Relaxed crystal structures

Ba3Fe2Ge4O14 (C2), relaxed in r2SCAN+U:
{"group": "C2", "cell": {"a": 14.935, "b": 8.477, "c": 5.266, "beta": 90.91}, "sites": [["Ba", "2a", 0, 0, 0], ["Ba", "4c", 0.2066, 0.6417, 0.9925], ["Fe", "2a", 0, 0.4354, 0], ["Fe", "2b", 0, 0.6655, 0.5], ["Ge", "4c", 0.1238, 0.3109, 0.4878], ["Ge", "4c", 0.168, 0.9341, 0.5091], ["O", "4c", 0.055, 0.259, 0.2347], ["O", "4c", 0.0588, 0.5869, 0.2225], ["O", "4c", 0.0866, 0.8173, 0.6517], ["O", "4c", 0.1047, 0.438, 0.737], ["O", "4c", 0.1547, 0.1263, 0.6435], ["O", "4c", 0.1701, 0.9327, 0.1854], ["O", "4c", 0.2286, 0.3714, 0.345]]}

Na3TlFe2O6 (C2/m), relaxed in r2SCAN+U:
{"group": "C2/m", "cell": {"a": 5.451, "b": 9.438, "c": 5.704, "beta": 108.76}, "sites": [["Na", "2a", 0, 0, 0], ["Na", "4g", 0, 0.3338, 0], ["Tl", "2d", 0, 0.5, 0.5], ["Fe", "4h", 0, 0.1668, 0.5], ["O", "4i", 0.2097, 0, 0.7108], ["O", "8j", 0.2499, 0.1801, 0.292]]}

NaTlO2 (R-3m), no spin, relaxed in r2SCAN+U:
{"group": "R-3m", "cell": {"a": 3.367, "c": 16.419}, "sites": [["Na", "3a", 0, 0, 0], ["Tl", "3b", 0, 0, 0.5], ["O", "6c", 0, 0, 0.242]]}

CaFe3Si4O12 (P21), relaxed in r2SCAN+U:
{"group": "P2_1", "cell": {"a": 9.819, "b": 9.044, "c": 5.252, "beta": 106.27}, "sites": [["Ca", "2a", 0.7479, 0.0012, -0.0059], ["Fe", "2a", 0.7514, 0.6128, 0.0035], ["Fe", "2a", 0.7482, 0.4427, 0.4978], ["Fe", "2a", 0.7514, 0.8006, 0.5016], ["Si", "2a", 0.9524, 0.2898, -0.0007], ["Si", "2a", 0.5442, 0.2892, 0.9994], ["Si", "2a", 0.9565, 0.1084, 0.5079], ["Si", "2a", 0.5385, 0.1106, 0.4901], ["O", "2a", 0.8658, 0.4382, 0.8822], ["O", "2a", 0.6291, 0.4378, 0.1177], ["O", "2a", 0.8726, 0.6107, 0.4031], ["O", "2a", 0.6331, 0.6205, 0.5968], ["O", "2a", 0.8774, 0.7982, 0.9102], ["O", "2a", 0.6268, 0.7933, 0.0915], ["O", "2a", 0.8841, 0.9522, 0.4177], ["O", "2a", 0.6052, 0.9528, 0.5798], ["O", "2a", 0.8961, 0.2188, 0.2442], ["O", "2a", 0.6014, 0.2206, 0.7542], ["O", "2a", 0.8985, 0.1673, 0.7559], ["O", "2a", 0.5978, 0.1665, 0.2419]]}

MgFeCrO4 (P4122), relaxed in r2SCAN+U:
{"group": "P4_122", "cell": {"a": 5.893, "c": 8.321}, "sites": [["Mg", "4a", 0, 0.248, 0], ["Cr", "4b", 0.5, 0.2476, 0], ["Fe", "4c", 0.2515, 0.2515, 0.375], ["O", "8d", 0.9839, 0.2595, 0.2485], ["O", "8d", 0.5137, 0.2587, 0.2382]]}

Mg3FeO4 (C2/m), relaxed in r2SCAN+U:
{"group": "C2/m", "cell": {"a": 5.987, "b": 8.556, "c": 2.986, "beta": 91.38}, "sites": [["Mg", "2a", 0, 0, 0], ["Mg", "4f", 0.25, 0.25, 0.5], ["Fe", "2b", 0, 0.5, 0], ["O", "4g", 0, 0.2435, 0], ["O", "4i", 0.2446, 0, 0.518]]}
